Relaxed structures: Pnma K2SO4(001) on Fd-3m Si(100)

2 cells of K2SO4(001) on 6 of Si(100), with [100] along [011]; the film is strained by +4.1% and +1.5% in the plane and −1.8% along its normal. The learned potential PET-MAD placed the film on the substrate, for up to three pairs of terminations. DFT then relaxed up to 6 Å on each side of the interface, with the rest of the substrate held and the rest of the film rigid, and the same atoms of each slab alone.

The interface (12 H, 32 K, 64 O, 16 S and 102 Si atoms), relaxed in r2SCAN+rVV10:
226
Lattice="7.6806 0 0 0 11.5209 0 0 0 57.6" pbc="T T F"
H 1.923 1.66 7.185
H 5.763 1.66 7.185
H 1.923 5.5 7.185
H 5.763 5.5 7.185
H 1.923 9.34 7.185
H 5.763 9.34 7.185
H 1.915 3.691 8.335
H 5.755 3.691 8.335
H 1.915 7.531 8.335
H 5.755 7.531 8.335
H 1.915 11.371 8.335
H 5.755 11.371 8.335
Si 1.92 2.223 8.559
Si 5.76 2.223 8.559
Si 1.92 6.063 8.559
Si 5.76 6.063 8.559
Si 1.92 9.904 8.559
Si 5.76 9.904 8.559
Si 3.839 1.896 9.85
Si 7.679 1.896 9.85
Si 3.839 5.736 9.85
Si 7.679 5.736 9.85
Si 3.839 9.576 9.85
Si 7.679 9.576 9.85
Si 0 3.818 11.207
Si 3.841 3.818 11.207
Si 0 7.658 11.207
Si 3.841 7.658 11.207
Si 0 11.498 11.207
Si 3.841 11.498 11.207
Si 1.92 0.002 12.563
Si 5.76 0.002 12.563
Si 1.92 3.842 12.563
Si 5.76 3.842 12.563
Si 1.92 7.683 12.563
Si 5.76 7.683 12.563
Si 1.92 1.92 13.917
Si 5.76 1.92 13.917
Si 1.92 5.76 13.917
Si 5.76 5.76 13.917
Si 1.92 9.601 13.917
Si 5.76 9.601 13.917
Si 0 1.92 15.275
Si 3.84 1.92 15.275
Si 0 5.76 15.275
Si 3.84 5.76 15.275
Si 0 9.601 15.275
Si 3.84 9.601 15.275
Si 0 0 16.633
Si 3.84 0 16.633
Si 0 3.84 16.633
Si 3.84 3.84 16.633
Si 0 7.681 16.633
Si 3.84 7.681 16.633
Si 1.92 0 17.991
Si 5.76 0 17.991
Si 1.92 3.84 17.991
Si 5.76 3.84 17.991
Si 1.92 7.681 17.991
Si 5.76 7.681 17.991
Si 1.92 1.92 19.348
Si 5.76 1.92 19.348
Si 1.92 5.76 19.348
Si 5.76 5.76 19.348
Si 1.92 9.601 19.348
Si 5.76 9.601 19.348
Si 0 1.92 20.706
Si 3.84 1.92 20.706
Si 0 5.76 20.706
Si 3.84 5.76 20.706
Si 0 9.601 20.706
Si 3.84 9.601 20.706
Si 0 0 22.064
Si 3.84 0 22.064
Si 0 3.84 22.064
Si 3.84 3.84 22.064
Si 0 7.681 22.064
Si 3.84 7.681 22.064
Si 1.92 0 23.422
Si 5.76 0 23.422
Si 1.92 3.84 23.422
Si 5.76 3.84 23.422
Si 1.92 7.681 23.422
Si 5.76 7.681 23.422
Si 1.92 1.92 24.779
Si 5.76 1.92 24.779
Si 1.92 5.76 24.779
Si 5.76 5.76 24.779
Si 1.92 9.601 24.779
Si 5.76 9.601 24.779
Si 0.014 1.899 26.07
Si 0.008 5.76 26.088
Si 0.014 9.62 26.07
Si 3.828 1.906 26.218
Si 3.826 5.759 26.215
Si 3.829 9.614 26.217
Si 7.649 3.815 27.377
Si 7.649 7.704 27.376
Si 7.66 11.52 27.41
Si 3.849 3.83 27.621
Si 3.849 7.689 27.619
Si 3.829 0 27.663
Si 5.876 -0.001 28.89
Si 1.813 3.765 28.894
Si 5.871 3.798 28.879
Si 5.871 7.722 28.877
Si 1.813 7.752 28.891
Si 1.769 11.519 28.96
Si 0.828 5.759 29.581
Si 0.949 1.92 30.115
Si 0.95 9.595 30.114
Si 6.313 5.761 30.157
Si 6.247 1.911 30.253
Si 6.248 9.608 30.252
O 1.658 1.836 31.793
O 1.659 9.67 31.794
K 3.87 11.514 31.837
K 3.573 5.745 31.903
O 1.388 4.197 32.429
O 1.392 7.305 32.418
S 1.937 2.921 32.872
S 1.94 8.579 32.867
O 3.387 2.949 33.064
O 3.39 8.552 33.058
K 6.16 2.968 33.284
K 6.161 8.526 33.275
O 5.745 5.746 33.537
O 5.94 11.511 33.553
O 1.245 2.48 34.106
O 1.248 9.012 34.104
K 0.922 5.755 34.671
O 3.783 11.505 34.717
K 0.918 11.506 34.814
S 5.189 5.749 34.906
O 3.705 5.751 34.891
S 5.261 11.509 34.864
O 5.671 1.206 35.622
O 5.672 4.534 35.621
O 5.674 6.966 35.617
O 5.678 10.293 35.622
K 3.465 2.839 35.911
K 3.468 8.659 35.908
K 7.287 2.859 36.98
K 7.287 8.632 36.981
O 1.821 1.2 37.423
O 1.834 4.526 37.426
O 1.821 6.96 37.423
O 1.834 10.286 37.426
O 7.505 0.004 38.047
K 4.653 5.757 38.004
O 7.505 5.764 38.047
K 4.653 11.518 38.004
S 1.304 5.743 38.098
S 1.304 11.504 38.098
O 4.907 2.877 38.256
O 4.907 8.637 38.256
O 1.79 5.733 39.502
O 1.79 11.493 39.502
S 5.383 2.876 39.663
O 6.861 2.864 39.725
S 5.383 8.636 39.663
O 6.861 8.624 39.725
K 2.029 2.86 39.756
K 2.029 8.621 39.756
O 4.865 1.662 40.342
O 4.843 4.096 40.324
O 4.865 7.422 40.342
O 4.843 9.857 40.324
K 7.087 5.754 40.84
K 7.087 11.514 40.84
K 3.249 5.752 41.793
K 3.249 11.513 41.793
O 1.029 1.662 42.292
O 1.009 4.096 42.305
O 1.029 7.423 42.292
O 1.009 9.856 42.305
O 3.023 2.862 42.918
K 5.87 2.861 42.874
O 3.023 8.622 42.918
K 5.87 8.622 42.874
S 1.544 2.877 42.971
S 1.544 8.637 42.971
O 5.628 5.739 43.129
O 5.628 11.499 43.129
O 1.06 2.881 44.376
O 1.06 8.641 44.376
S 5.144 5.744 44.534
S 5.144 11.504 44.534
O 3.665 0 44.587
K 0.811 5.759 44.629
O 3.665 5.761 44.587
K 0.811 11.52 44.629
O 5.661 1.198 45.213
O 5.678 4.525 45.202
O 5.661 6.958 45.213
O 5.678 10.285 45.202
K 3.456 2.865 45.703
K 3.456 8.625 45.703
K 7.317 2.871 46.688
K 7.317 8.632 46.688
O 1.867 1.204 47.282
O 1.874 4.54 47.282
O 1.867 6.964 47.282
O 1.874 10.3 47.282
K 4.599 5.747 47.726
O 7.488 5.745 47.684
K 4.599 11.508 47.726
O 7.488 11.506 47.684
S 1.273 5.75 47.909
S 1.273 11.51 47.909
O 5.002 2.865 47.972
O 5.002 8.626 47.972
S 5.382 2.869 49.418
O 1.581 5.752 49.362
S 5.382 8.63 49.418
O 1.581 11.513 49.362
K 2.224 2.871 49.476
K 2.224 8.631 49.476
O 6.865 2.867 49.559
O 6.865 8.628 49.559
O 4.805 1.656 50.042
O 4.811 4.088 50.036
O 4.805 7.416 50.042
O 4.811 9.849 50.036
K 6.816 5.754 50.427
K 6.816 11.515 50.427

The strained slab of Pnma K2SO4(001) alone (32 K, 64 O and 16 S atoms), relaxed in r2SCAN+rVV10:
112
Lattice="7.6806 0 0 0 11.5209 0 0 0 32" pbc="T T F"
K 3.118 5.743 6.891
K 3.122 11.503 6.888
O 1.115 1.646 7.276
O 1.113 4.078 7.284
O 1.111 7.406 7.279
O 1.116 9.838 7.281
O 3.172 2.863 7.755
K 6.207 2.864 7.834
O 3.172 8.618 7.755
K 6.207 8.623 7.835
S 1.689 2.86 7.899
S 1.689 8.62 7.9
O 5.562 5.743 7.952
O 5.567 11.504 7.952
O 1.314 2.855 9.347
O 1.313 8.619 9.347
S 5.264 5.742 9.407
S 5.263 11.503 9.406
K 0.907 5.739 9.597
O 3.8 5.738 9.642
K 0.907 11.5 9.592
O 3.798 11.499 9.635
O 5.857 1.197 10.031
O 5.869 4.532 10.031
O 5.861 6.957 10.03
O 5.865 10.293 10.033
K 3.629 2.866 10.628
K 3.629 8.623 10.628
K 7.445 2.855 11.611
K 7.445 8.619 11.611
O 1.968 1.194 12.107
O 1.981 4.52 12.11
O 1.968 6.954 12.107
O 1.981 10.28 12.11
K 4.801 5.751 12.688
O 7.652 5.759 12.731
K 4.801 11.512 12.688
O 7.652 11.519 12.731
S 1.451 5.738 12.782
S 1.451 11.498 12.782
O 5.054 2.871 12.94
O 5.054 8.632 12.94
O 1.937 5.727 14.186
O 1.937 11.488 14.186
S 5.53 2.87 14.347
S 5.53 8.631 14.347
K 2.176 2.854 14.441
O 7.009 2.858 14.409
K 2.176 8.615 14.441
O 7.009 8.618 14.409
O 5.013 1.656 15.026
O 4.991 4.09 15.008
O 5.013 7.417 15.026
O 4.991 9.851 15.008
K 7.235 5.748 15.524
K 7.235 11.508 15.524
K 3.396 5.746 16.477
K 3.396 11.507 16.477
O 1.176 1.656 16.976
O 1.156 4.09 16.99
O 1.176 7.417 16.976
O 1.156 9.851 16.99
O 3.17 2.856 17.602
K 6.017 2.856 17.558
O 3.17 8.617 17.602
K 6.017 8.616 17.558
S 1.691 2.871 17.656
S 1.691 8.632 17.656
O 5.775 5.733 17.814
O 5.775 11.493 17.814
O 1.207 2.875 19.06
O 1.207 8.635 19.06
S 5.292 5.738 19.219
S 5.292 11.498 19.219
K 0.958 5.753 19.313
O 3.812 5.755 19.272
K 0.958 11.514 19.313
O 3.812 11.515 19.272
O 5.808 1.192 19.897
O 5.825 4.519 19.886
O 5.808 6.953 19.897
O 5.825 10.279 19.886
K 3.603 2.859 20.387
K 3.603 8.619 20.387
K 7.465 2.865 21.372
K 7.465 8.626 21.372
O 2.014 1.198 21.966
O 2.022 4.534 21.966
O 2.014 6.958 21.966
O 2.022 10.294 21.966
K 4.747 5.742 22.41
O 7.636 5.74 22.368
K 4.747 11.502 22.41
O 7.636 11.5 22.368
S 1.421 5.744 22.594
S 1.421 11.504 22.594
O 5.15 2.859 22.657
O 5.15 8.62 22.657
O 1.728 5.747 24.047
O 1.728 11.507 24.047
S 5.529 2.863 24.102
S 5.529 8.624 24.102
K 2.372 2.865 24.16
O 7.012 2.861 24.244
K 2.372 8.626 24.16
O 7.012 8.622 24.244
O 4.953 1.65 24.726
O 4.958 4.082 24.72
O 4.953 7.41 24.726
O 4.958 9.843 24.72
K 6.963 5.748 25.112
K 6.963 11.509 25.112
